Relaxed structures from a DFT study of an N dangling bond (backed by three Ga) near the interface of Al2SiO5 on GaN(0001)

They can include metastable forms and reference structures, such as a clean host or a free molecule. Learned potentials proposed many of the starting structures, and made any amorphous part.

A reaction's end (Al30Ga75H5N75O76Si15, charge +1), relaxed in r2SCAN:
276
Lattice="11.4785 0 0 -0.4415 11.47 0 0.5053 -0.5656 23.5528" pbc="T T T"
N 3.613 0.897 0.023
N 10.294 7.791 0.028
N 7.273 8.585 0.028
N 1.009 10.089 0.02
N 0.504 1.617 0.054
N 2.751 3.928 0.087
N 8.114 5.506 0.075
N 9.406 10.834 0.091
Ga 5.407 1.48 0.498
Ga 8.472 0.654 0.568
Ga 7.601 3.702 0.59
Ga 4.558 4.498 0.573
Ga 1.468 5.253 0.646
Ga 9.914 5.958 0.613
Ga 6.739 6.803 0.625
Ga 3.682 7.521 0.558
Ga 0.595 8.291 0.638
Ga 5.871 9.804 0.564
Ga 2.832 10.527 0.586
Ga 2.275 2.162 0.694
Ga 10.739 2.951 0.692
Ga 8.971 9.04 0.723
Ga -0.304 11.339 0.724
N 8.487 0.654 2.523
N 5.415 1.432 2.478
N 7.619 3.72 2.54
N 4.539 4.483 2.545
N 3.638 7.544 2.535
N 5.865 9.862 2.526
N 2.773 10.598 2.548
N 2.312 2.174 2.617
N 10.718 2.951 2.623
N 1.455 5.274 2.588
N 9.851 6.013 2.57
N 6.749 6.793 2.579
N 0.579 8.306 2.573
N 8.972 9.074 2.638
N -0.324 11.355 2.639
Ga 6.723 0.167 3.187
Ga 3.662 0.906 3.2
Ga 8.932 2.445 3.196
Ga 5.85 3.212 3.178
Ga 2.779 3.978 3.201
Ga 11.168 4.747 3.228
Ga 8.07 5.511 3.194
Ga 4.97 6.271 3.177
Ga 1.903 7.045 3.237
Ga 10.296 7.79 3.237
Ga 7.177 8.578 3.209
Ga 4.096 9.326 3.183
Ga 1.022 10.089 3.239
Ga 9.376 10.868 3.243
Ga 0.556 1.673 3.272
N 6.727 0.177 5.144
N 8.935 2.457 5.147
N 5.842 3.226 5.133
N 8.06 5.521 5.149
N 4.956 6.286 5.134
N 4.081 9.346 5.145
N 3.64 0.925 5.159
N 0.552 1.686 5.213
N 2.755 3.982 5.158
N 11.156 4.754 5.171
N 1.879 7.058 5.181
N 10.282 7.823 5.183
N 7.168 8.591 5.159
N 0.999 10.112 5.188
N 9.379 10.884 5.183
Ga 11.586 -0.098 5.846
Ga 8.493 0.683 5.805
Ga 5.397 1.451 5.788
Ga 2.323 2.206 5.826
Ga 10.699 2.972 5.801
Ga 7.607 3.733 5.774
Ga 4.518 4.507 5.78
Ga 1.444 5.268 5.803
Ga 9.83 6.033 5.788
Ga 6.718 6.798 5.77
Ga 3.651 7.564 5.803
Ga 0.567 8.336 5.839
Ga 8.936 9.094 5.801
Ga 5.837 9.862 5.795
Ga 2.764 10.615 5.825
N 5.377 1.47 7.735
N 7.599 3.741 7.728
N 4.496 4.521 7.733
N 1.434 5.285 7.75
N 9.833 6.051 7.731
N 6.702 6.809 7.719
N 5.825 9.877 7.749
N 11.567 -0.086 7.812
N 8.497 0.696 7.756
N 2.303 2.216 7.799
N 10.696 2.987 7.751
N 3.638 7.571 7.751
N 0.569 8.367 7.795
N 8.93 9.108 7.753
N 2.747 10.625 7.792
Ga 6.714 0.208 8.349
Ga 8.048 5.545 8.305
Ga 3.636 0.932 8.422
Ga 0.519 1.709 8.412
Ga 8.934 2.485 8.385
Ga 5.816 3.258 8.363
Ga 2.744 4.021 8.412
Ga 11.154 4.77 8.369
Ga 4.942 6.291 8.399
Ga 1.883 7.062 8.41
Ga 10.269 7.843 8.369
Ga 7.156 8.591 8.361
Ga 4.067 9.337 8.428
Ga 9.348 10.879 8.44
Ga 0.991 10.151 8.485
N 8.058 5.573 10.231
N 6.698 0.25 10.274
N 5.798 3.288 10.311
N 11.153 4.782 10.32
N 10.285 7.857 10.31
N 7.142 8.591 10.301
N 3.624 0.934 10.398
N 0.485 1.723 10.382
N 8.934 2.514 10.35
N 2.715 4.037 10.387
N 4.928 6.279 10.36
N 1.873 7.067 10.351
N 4.062 9.318 10.385
N 9.3 10.884 10.429
N 0.972 10.201 10.506
Ga 7.582 3.822 10.84
Ga 9.819 6.076 10.831
Ga 5.39 1.491 10.935
Ga 2.273 2.23 10.897
Ga 6.705 6.805 10.878
Ga 0.563 8.353 10.944
Ga 5.837 9.902 10.886
Ga 8.423 0.738 10.976
Ga 10.681 3.043 11.001
Ga 4.482 4.531 11.042
Ga 1.395 5.321 11.028
Ga 8.893 9.049 11.022
Ga 11.475 -0.03 11.072
Ga 3.628 7.542 11.102
Ga 2.811 10.609 11.129
H 8.993 8.734 12.535
O 6.114 10.34 12.589
O 7.535 3.893 12.696
O 9.76 5.805 12.672
O 6.845 6.494 12.678
O 5.436 1.856 12.796
O 2.212 2.143 12.763
O 0.897 8.245 12.765
O 11.062 0.437 12.937
O 8.323 1.136 12.851
O 11.064 3.229 12.911
O 4.136 4.202 12.92
O 3.558 7.098 12.883
O 3.333 10.423 12.899
O 1.09 5.504 12.952
Al 7.082 2.316 13.4
Al 0.592 1.859 13.524
Al 8.176 5.474 13.465
Al 3.851 2.296 13.603
Al 10.983 4.898 13.589
Al 2.157 6.687 13.79
Al 9.488 0.291 13.926
Si 6.437 10.137 14.112
Si 0.56 8.918 14.184
O 8.141 10.184 14.152
Al 6.32 7.087 14.28
O 1.287 10.341 14.399
Si 2.868 10.845 14.368
Si 4.272 4.801 14.451
O 3.466 0.936 14.629
O 5.957 8.702 14.65
O 10.521 8.899 14.615
O 9.048 4.495 14.696
O 8.106 7.04 14.664
O 5.575 5.617 14.826
Al 8.828 8.657 14.784
O 6.381 -0.2 15.113
O 7.112 2.509 15.066
O 4.083 3.299 15.144
O 2.971 5.585 15.127
O 1.301 7.698 15.087
O 0.76 1.81 15.209
O 11.162 5.484 15.415
O 9.716 0.83 15.52
O 3.499 10.306 15.847
Si 9.71 4.867 16.086
Al 0.333 6.883 16.372
Al 1.022 0.765 16.499
O 8.469 8.949 16.504
Al 5.528 -0.278 16.621
Si 6.634 2.494 16.552
O 5.256 1.593 16.826
Al 3.558 2.472 16.766
O 10.141 3.447 16.829
O 1.88 3.564 16.898
O 0.727 10.525 16.86
Al 9.484 1.547 17.042
Al 2.854 5.119 17.008
O 9.254 6.052 17.049
O 6.629 3.957 17.186
O 2.635 0.983 17.255
O 6.483 7.029 17.413
O 11.094 8.109 17.387
Al 2.603 10.644 17.405
O 7.719 1.635 17.479
O 1.487 6.205 17.478
Al 8.184 7.371 17.491
Al 0.327 3.222 17.564
O 6.459 10.295 17.674
O 11.347 1.391 17.815
O 4.048 3.939 17.8
O 3.834 6.647 17.774
Si 8.044 9.865 17.824
Si 0.321 9.402 17.981
O 9.351 -0.227 18.146
O 4.15 10.856 18.222
O 1.951 9.046 18.253
Si 5.298 6.996 18.476
Al 5.635 4.138 18.59
Al 2.374 7.335 18.569
O 8.202 8.606 18.835
O 11.465 3.95 19.106
Al 10.724 0.214 19.213
O 9.316 2.332 19.192
Al 5.412 10.143 19.21
O 11.128 10.19 19.177
Al 7.591 1.719 19.347
O 4.963 8.377 19.279
O 5.57 5.692 19.469
O 6.296 2.862 19.624
O 8.927 4.985 19.556
Si 9.97 3.777 19.675
O 7.109 0.084 19.959
H 9.1 5.771 20.115
O 2.003 6.891 20.149
O 10.712 0.801 20.937
O 5.345 10.061 21.088
O 9.361 7.247 21.22
O 1.754 -0.463 21.26
O 7.793 2.013 21.277
O 1.518 2.492 21.314
O 10.297 3.476 21.274
O 6.374 7.543 21.344
O 4.693 2.619 21.383
O 2.362 4.691 21.352
O 11.546 5.834 21.404
O 4.133 6.647 21.438
O 0.247 8.539 21.424
O 2.944 8.97 21.351
O 8.074 9.877 21.353
Si 6.323 2.948 21.491
O 6.755 4.496 21.496
Al 5.756 5.899 21.503
Si 2.543 6.309 21.537
Al 4.648 8.443 21.513
Si 6.77 10.797 21.485
Al 0.535 4.138 21.625
Al 0.894 0.923 21.747
Al 9.506 1.95 21.717
Al 7.956 8.16 21.677
Al 3.125 3.162 21.794
Si 10.858 7.211 21.817
Si 1.523 9.508 21.798
H 4.072 0.329 22.555
H 8.555 4.939 22.608
H 9.903 10.215 22.624
N 7.202 -0.354 23.259
N 6.373 2.668 23.391
N 2.352 6.487 23.354
N 9.493 1.861 23.548
N 11.741 4.112 23.545
N 5.514 5.708 23.518
N 4.653 8.716 23.482

A reaction's end (Al30Ga75H5N75O76Si15, charge +1), relaxed in HSE06:
276
Lattice="11.4785 0 0 -0.4415 11.47 0 0.5053 -0.5656 23.5528" pbc="T T T"
N 3.574 0.926 0.027
N 0.462 1.667 0.05
N 8.045 5.542 0.043
N 10.274 7.846 0.043
N 0.986 10.136 0.034
N 2.68 3.969 0.076
N 7.226 8.613 0.059
N 9.372 10.873 0.077
Ga 8.442 0.709 0.518
Ga 5.367 1.493 0.507
Ga 3.638 7.534 0.537
Ga 10.674 3.006 0.622
Ga 7.543 3.718 0.572
Ga 4.49 4.522 0.588
Ga 1.381 5.29 0.593
Ga 9.874 6.021 0.59
Ga 0.576 8.333 0.637
Ga 5.834 9.841 0.577
Ga 2.807 10.555 0.593
Ga 2.235 2.195 0.689
Ga 6.673 6.852 0.664
Ga 8.934 9.083 0.724
Ga -0.339 11.381 0.713
N 8.46 0.686 2.485
N 5.386 1.449 2.478
N 7.586 3.739 2.516
N 4.498 4.502 2.547
N 1.406 5.296 2.545
N 9.809 6.035 2.536
N 3.607 7.559 2.521
N 5.837 9.883 2.533
N 2.749 10.618 2.549
N 2.283 2.195 2.606
N 10.677 2.982 2.566
N 6.711 6.814 2.595
N 0.553 8.33 2.568
N 8.941 9.099 2.634
N -0.353 11.38 2.625
Ga 6.703 0.189 3.177
Ga 3.633 0.926 3.197
Ga 0.518 1.704 3.241
Ga 8.905 2.467 3.174
Ga 5.817 3.23 3.17
Ga 2.734 4.002 3.185
Ga 11.129 4.766 3.2
Ga 8.036 5.525 3.182
Ga 4.931 6.289 3.182
Ga 1.872 7.059 3.218
Ga 10.268 7.813 3.221
Ga 7.15 8.602 3.214
Ga 4.069 9.34 3.178
Ga 0.995 10.113 3.229
Ga 9.347 10.897 3.226
N 6.714 0.185 5.132
N 3.626 0.934 5.15
N 8.92 2.466 5.123
N 5.827 3.234 5.12
N 2.736 3.994 5.14
N 11.137 4.762 5.141
N 8.044 5.526 5.132
N 4.941 6.292 5.131
N 4.067 9.351 5.136
N 0.532 1.699 5.183
N 1.865 7.062 5.161
N 10.264 7.827 5.163
N 7.153 8.597 5.157
N 0.984 10.122 5.173
N 9.361 10.892 5.165
Ga 11.571 -0.087 5.822
Ga 8.479 0.692 5.791
Ga 5.386 1.458 5.778
Ga 2.305 2.213 5.803
Ga 10.683 2.981 5.781
Ga 7.593 3.738 5.763
Ga 4.502 4.512 5.771
Ga 1.426 5.274 5.787
Ga 9.814 6.037 5.771
Ga 6.705 6.802 5.766
Ga 3.636 7.57 5.793
Ga 0.553 8.342 5.816
Ga 8.924 9.1 5.79
Ga 5.824 9.868 5.789
Ga 2.751 10.62 5.814
N 8.496 0.691 7.738
N 5.382 1.466 7.723
N 10.695 2.982 7.728
N 7.599 3.736 7.713
N 4.5 4.513 7.721
N 1.433 5.278 7.732
N 9.83 6.04 7.709
N 6.704 6.799 7.713
N 3.643 7.567 7.737
N 8.93 9.096 7.741
N 5.824 9.87 7.74
N 11.568 -0.09 7.784
N 2.304 2.209 7.771
N 0.568 8.36 7.767
N 2.749 10.619 7.776
Ga 6.715 0.198 8.338
Ga 8.051 5.535 8.302
Ga 3.64 0.927 8.402
Ga 0.523 1.703 8.385
Ga 8.936 2.479 8.368
Ga 5.822 3.252 8.359
Ga 2.749 4.009 8.387
Ga 11.152 4.763 8.351
Ga 4.943 6.284 8.394
Ga 1.887 7.06 8.383
Ga 10.275 7.825 8.352
Ga 7.155 8.582 8.355
Ga 4.067 9.331 8.424
Ga 9.351 10.87 8.413
Ga 0.991 10.142 8.458
N 8.078 5.548 10.227
N 6.714 0.228 10.262
N 8.954 2.497 10.329
N 5.819 3.271 10.308
N 11.17 4.759 10.3
N 1.896 7.057 10.316
N 10.312 7.813 10.287
N 7.147 8.569 10.296
N 3.645 0.923 10.371
N 0.507 1.702 10.35
N 2.739 4.011 10.358
N 4.942 6.262 10.353
N 4.07 9.302 10.381
N 9.317 10.861 10.393
N 0.983 10.179 10.469
Ga 9.834 6.043 10.844
Ga 8.446 0.717 10.94
Ga 5.41 1.471 10.928
Ga 2.292 2.208 10.879
Ga 7.604 3.798 10.853
Ga 6.724 6.776 10.882
Ga 0.583 8.332 10.928
Ga 5.848 9.885 10.889
Ga 11.495 -0.055 11.03
Ga 10.705 3.014 10.975
Ga 4.499 4.512 11.034
Ga 1.429 5.307 10.958
Ga 8.917 9.02 10.986
Ga 3.639 7.521 11.103
Ga 2.816 10.601 11.103
H 9.052 8.656 12.472
O 6.019 10.335 12.604
O 2.25 2.08 12.744
O 7.597 3.822 12.708
O 9.798 5.676 12.688
O 6.854 6.386 12.666
O 0.971 8.23 12.734
O 8.362 1.073 12.814
O 5.475 1.822 12.795
O 11.109 0.384 12.892
O 11.12 3.174 12.883
O 4.16 4.164 12.914
O 1.177 5.473 12.863
O 3.574 7.066 12.884
O 3.289 10.507 12.882
Al 7.136 2.251 13.402
Al 0.628 1.794 13.514
Al 11.132 4.849 13.503
Al 8.213 5.417 13.508
Al 3.882 2.247 13.582
Al 9.528 0.171 13.844
Al 2.175 6.641 13.791
O 8.172 10.078 13.991
Si 6.485 10.065 14.079
Si 0.585 8.839 14.171
Al 6.366 7.037 14.256
Si 4.29 4.766 14.444
Si 2.877 10.831 14.384
O 10.53 8.847 14.501
O 1.348 10.226 14.474
O 8.137 7.022 14.599
O 5.97 8.642 14.612
O 3.487 0.929 14.681
O 5.563 5.609 14.841
Al 8.86 8.611 14.825
O 8.841 4.488 14.888
O 7.203 2.386 15.077
O 4.149 3.245 15.118
O 2.95 5.479 15.111
O 1.228 7.573 15.06
O 6.532 -0.301 15.158
O 0.802 1.771 15.189
O 11.208 5.341 15.274
O 9.761 0.723 15.433
O 3.58 10.306 15.837
Si 9.793 4.869 16.067
Al 0.145 6.838 16.392
O 8.608 9.206 16.401
Al 1.139 0.961 16.61
Si 6.778 2.425 16.568
Al 5.209 11.052 16.627
Al 3.811 2.346 16.685
O 5.423 1.49 16.832
O 9.666 6.25 16.936
O 0.822 10.697 16.935
Al 9.49 1.082 17.027
Al 2.736 5.019 16.978
O 1.662 3.572 17.094
O 10.107 3.63 17.082
O 6.658 3.86 17.237
O 2.773 1.052 17.313
O 11.203 8.242 17.338
O 1.455 6.224 17.427
Al 2.69 10.685 17.386
O 7.857 1.59 17.547
O 4.027 3.859 17.687
O 3.875 6.595 17.74
O 6.685 6.786 17.728
Al 11.655 3.289 17.847
Si 8.136 9.644 17.817
O 6.544 10.108 17.752
O 11.257 1.409 17.899
Si 0.441 9.481 17.959
O 9.401 -0.351 18.227
Al 8.406 6.759 18.186
O 2.058 9.084 18.188
O 4.245 10.815 18.201
Si 5.309 6.892 18.538
Al 2.405 7.342 18.467
Al 5.563 4.072 18.569
O 8.436 8.429 18.831
O 8.802 5.329 19.242
Al 5.452 10.057 19.215
O 11.274 10.195 19.221
Al 10.775 0.13 19.27
O 4.974 8.303 19.29
Al 7.496 1.696 19.383
O 11.296 3.99 19.453
O 9.12 2.523 19.551
O 6.198 2.82 19.641
Si 9.656 4.078 19.619
O 5.402 5.564 19.552
O 7.093 0.042 19.936
O 2.036 6.956 20.075
O 10.684 0.906 20.907
O 5.336 10.037 21.084
O 1.74 -0.387 21.301
O 1.436 2.562 21.278
O 2.333 4.747 21.28
O 9.352 7.333 21.303
O 6.361 7.5 21.35
O 7.59 1.883 21.364
O 4.605 2.651 21.404
O 9.884 3.843 21.366
Al 0.522 4.245 21.42
O 11.593 5.965 21.395
O 0.236 8.622 21.447
O 2.922 9.01 21.374
O 8.029 9.881 21.358
Al 9.355 2.027 21.546
Si 6.228 2.928 21.529
O 6.75 4.462 21.5
Al 5.705 5.867 21.5
Si 2.489 6.376 21.494
O 4.094 6.676 21.479
Al 4.62 8.443 21.536
Si 6.735 10.815 21.487
Al 7.915 8.168 21.72
Al 0.85 0.989 21.759
Al 3.048 3.218 21.793
Si 10.845 7.306 21.835
Si 1.514 9.574 21.816
H 9.521 4.432 22.057
H 4.031 0.357 22.562
H 8.198 5.039 22.633
H 9.875 10.23 22.614
N 7.159 -0.343 23.264
N 2.305 6.521 23.331
N 9.438 1.92 23.425
N 6.294 2.694 23.418
N 11.657 4.161 23.424
N 5.479 5.713 23.517
N 4.623 8.737 23.495

A reaction's end (Al30Ga75H5N75O76Si15, charge +1), relaxed in HSE06:
276
Lattice="11.4785 0 0 -0.4415 11.47 0 0.5053 -0.5656 23.5528" pbc="T T T"
N 3.614 0.899 0.03
N 11.235 4.68 0.008
N 10.295 7.792 0.041
N 7.272 8.582 0.041
N 1.009 10.09 0.034
N 0.505 1.618 0.06
N 2.753 3.929 0.098
N 8.114 5.506 0.085
N 9.405 10.834 0.098
Ga 5.409 1.48 0.498
Ga 8.473 0.656 0.567
Ga 7.604 3.701 0.59
Ga 4.561 4.496 0.577
Ga 9.912 5.96 0.623
Ga 6.739 6.8 0.635
Ga 3.683 7.523 0.56
Ga 0.597 8.292 0.645
Ga 5.873 9.805 0.567
Ga 2.833 10.53 0.593
Ga 2.275 2.162 0.7
Ga 10.738 2.95 0.694
Ga 1.47 5.255 0.651
Ga 8.971 9.041 0.73
Ga -0.306 11.341 0.728
N 8.487 0.656 2.522
N 5.416 1.433 2.479
N 7.62 3.72 2.542
N 4.54 4.483 2.548
N 3.638 7.546 2.538
N 5.866 9.863 2.529
N 2.313 2.175 2.621
N 10.717 2.952 2.624
N 1.456 5.276 2.592
N 9.85 6.014 2.577
N 6.748 6.793 2.586
N 0.579 8.307 2.579
N 8.971 9.075 2.643
N 2.774 10.6 2.554
N -0.324 11.356 2.643
Ga 6.724 0.169 3.188
Ga 3.663 0.908 3.202
Ga 8.932 2.445 3.197
Ga 5.851 3.212 3.179
Ga 2.78 3.979 3.202
Ga 11.168 4.747 3.228
Ga 8.069 5.51 3.197
Ga 4.969 6.272 3.179
Ga 1.904 7.046 3.239
Ga 10.296 7.792 3.24
Ga 7.176 8.579 3.211
Ga 4.097 9.327 3.184
Ga 1.022 10.091 3.241
Ga 9.375 10.871 3.244
Ga 0.556 1.675 3.272
N 6.726 0.179 5.144
N 8.935 2.458 5.147
N 5.842 3.226 5.133
N 4.955 6.287 5.135
N 4.081 9.347 5.146
N 3.641 0.927 5.16
N 0.552 1.688 5.212
N 2.756 3.984 5.158
N 11.156 4.755 5.17
N 8.059 5.521 5.15
N 1.879 7.059 5.181
N 10.281 7.824 5.184
N 7.167 8.593 5.16
N 0.999 10.114 5.188
N 9.378 10.886 5.183
Ga 11.585 -0.095 5.842
Ga 8.492 0.685 5.803
Ga 5.398 1.452 5.787
Ga 2.323 2.208 5.824
Ga 10.698 2.973 5.798
Ga 7.607 3.733 5.772
Ga 4.518 4.508 5.779
Ga 1.444 5.269 5.799
Ga 9.83 6.034 5.784
Ga 6.717 6.799 5.768
Ga 3.65 7.565 5.801
Ga 0.568 8.338 5.835
Ga 8.935 9.097 5.798
Ga 5.837 9.864 5.794
Ga 2.764 10.617 5.824
N 5.377 1.472 7.734
N 10.694 2.988 7.747
N 7.598 3.742 7.724
N 4.496 4.521 7.732
N 1.434 5.286 7.744
N 9.831 6.052 7.727
N 6.701 6.811 7.716
N 3.637 7.573 7.749
N 8.928 9.111 7.749
N 5.823 9.88 7.747
N 11.566 -0.084 7.807
N 8.495 0.698 7.753
N 2.304 2.218 7.795
N 0.568 8.369 7.789
N 2.746 10.628 7.789
Ga 6.713 0.209 8.347
Ga 8.046 5.546 8.297
Ga 3.636 0.935 8.417
Ga 0.519 1.711 8.404
Ga 8.934 2.487 8.38
Ga 5.817 3.26 8.36
Ga 2.743 4.023 8.407
Ga 11.154 4.771 8.36
Ga 4.941 6.292 8.394
Ga 1.881 7.062 8.402
Ga 10.268 7.846 8.358
Ga 7.155 8.593 8.354
Ga 4.066 9.339 8.424
Ga 9.347 10.883 8.432
Ga 0.99 10.153 8.476
N 8.057 5.572 10.222
N 6.697 0.252 10.272
N 8.935 2.518 10.344
N 5.799 3.291 10.309
N 11.152 4.783 10.308
N 1.867 7.068 10.342
N 10.284 7.859 10.296
N 7.139 8.593 10.294
N 3.625 0.939 10.392
N 0.487 1.726 10.373
N 2.711 4.04 10.382
N 4.928 6.279 10.354
N 4.061 9.319 10.381
N 9.299 10.889 10.42
N 0.97 10.204 10.494
Ga 7.583 3.823 10.838
Ga 9.819 6.078 10.812
Ga 5.39 1.495 10.933
Ga 2.273 2.232 10.892
Ga 6.706 6.805 10.866
Ga 0.56 8.357 10.932
Ga 5.836 9.904 10.882
Ga 8.423 0.743 10.967
Ga 10.683 3.045 10.991
Ga 4.478 4.531 11.034
Ga 1.389 5.323 11.024
Ga 8.894 9.052 11.004
Ga 11.475 -0.025 11.059
Ga 3.621 7.539 11.089
Ga 2.808 10.612 11.116
H 9 8.739 12.522
O 9.762 5.809 12.649
O 6.104 10.337 12.589
O 7.543 3.892 12.696
O 6.856 6.491 12.665
O 8.32 1.137 12.842
O 5.439 1.865 12.794
O 2.211 2.144 12.756
O 0.888 8.253 12.751
O 11.061 0.445 12.924
O 11.069 3.23 12.898
O 4.131 4.199 12.915
O 1.073 5.504 12.946
O 3.54 7.086 12.865
O 3.315 10.44 12.889
Al 7.084 2.319 13.403
Al 8.189 5.477 13.447
Al 0.592 1.863 13.516
Al 3.85 2.299 13.597
Al 10.961 4.894 13.589
Al 2.15 6.673 13.78
Al 9.489 0.295 13.913
Si 6.447 10.131 14.104
O 8.15 10.181 14.136
Si 0.56 8.912 14.173
Al 6.332 7.08 14.264
Si 4.271 4.801 14.441
O 1.288 10.332 14.401
Si 2.861 10.851 14.36
O 3.458 0.941 14.622
O 8.114 7.032 14.648
O 5.979 8.693 14.634
O 10.524 8.887 14.608
O 9.11 4.507 14.661
O 5.572 5.62 14.804
Al 8.831 8.653 14.772
O 6.397 -0.217 15.117
O 7.128 2.512 15.071
O 4.089 3.3 15.137
O 2.974 5.58 15.121
O 1.307 7.694 15.068
O 0.754 1.806 15.202
O 11.178 5.494 15.428
O 9.71 0.831 15.505
O 3.505 10.316 15.834
Si 9.729 4.875 16.078
Al 0.356 6.893 16.366
Al 1.04 0.771 16.493
O 8.462 8.944 16.491
Al 5.535 -0.281 16.615
Si 6.643 2.491 16.555
O 5.268 1.587 16.817
Al 3.568 2.474 16.756
O 10.142 3.45 16.819
O 1.886 3.561 16.888
O 0.751 10.535 16.862
Al 9.49 1.536 17.027
Al 2.859 5.115 17.004
O 9.236 6.046 17.033
O 2.649 0.989 17.25
O 6.62 3.948 17.191
O 6.484 7.023 17.425
O 11.116 8.118 17.378
Al 2.614 10.648 17.393
O 7.733 1.645 17.488
Al 0.329 3.218 17.541
O 1.501 6.21 17.475
Al 8.18 7.369 17.479
O 6.469 10.296 17.683
O 11.348 1.39 17.798
O 4.048 3.932 17.797
O 3.839 6.64 17.78
Si 8.052 9.861 17.814
Si 0.339 9.409 17.976
O 9.361 -0.233 18.132
O 1.963 9.046 18.247
O 4.161 10.847 18.21
Si 5.3 6.988 18.484
Al 5.631 4.131 18.595
Al 2.384 7.334 18.571
O 8.219 8.603 18.817
O 11.476 3.934 19.086
Al 10.727 0.222 19.204
O 9.332 2.316 19.211
Al 5.417 10.133 19.207
O 11.143 10.204 19.163
O 4.967 8.37 19.28
Al 7.599 1.722 19.359
O 8.954 4.971 19.549
O 5.564 5.684 19.474
O 6.3 2.861 19.633
Si 9.994 3.764 19.67
O 7.12 0.086 19.975
H 9.118 5.75 20.112
O 2.013 6.893 20.151
O 10.724 0.802 20.934
O 5.347 10.055 21.082
O 9.367 7.243 21.239
O 1.756 -0.465 21.279
O 7.799 2.027 21.281
O 1.527 2.497 21.333
O 10.321 3.477 21.27
O 4.697 2.642 21.39
O 2.362 4.696 21.368
O 11.569 5.843 21.425
O 6.372 7.539 21.358
O 0.25 8.54 21.442
O 2.942 8.964 21.372
O 8.067 9.861 21.362
Si 6.328 2.956 21.494
O 6.757 4.504 21.503
Al 5.751 5.899 21.519
Si 2.537 6.315 21.545
O 4.13 6.648 21.451
Al 4.648 8.442 21.527
Si 6.77 10.786 21.488
Al 9.515 1.955 21.708
Al 0.544 4.142 21.651
Al 7.956 8.148 21.695
Al 0.9 0.925 21.754
Al 3.13 3.171 21.808
Si 10.863 7.213 21.832
Si 1.524 9.507 21.815
H 4.069 0.328 22.565
H 8.55 4.942 22.621
H 9.903 10.213 22.633
N 7.203 -0.356 23.259
N 6.376 2.668 23.394
N 2.353 6.49 23.364
N 9.495 1.862 23.543
N 5.514 5.707 23.529
N 4.654 8.72 23.492
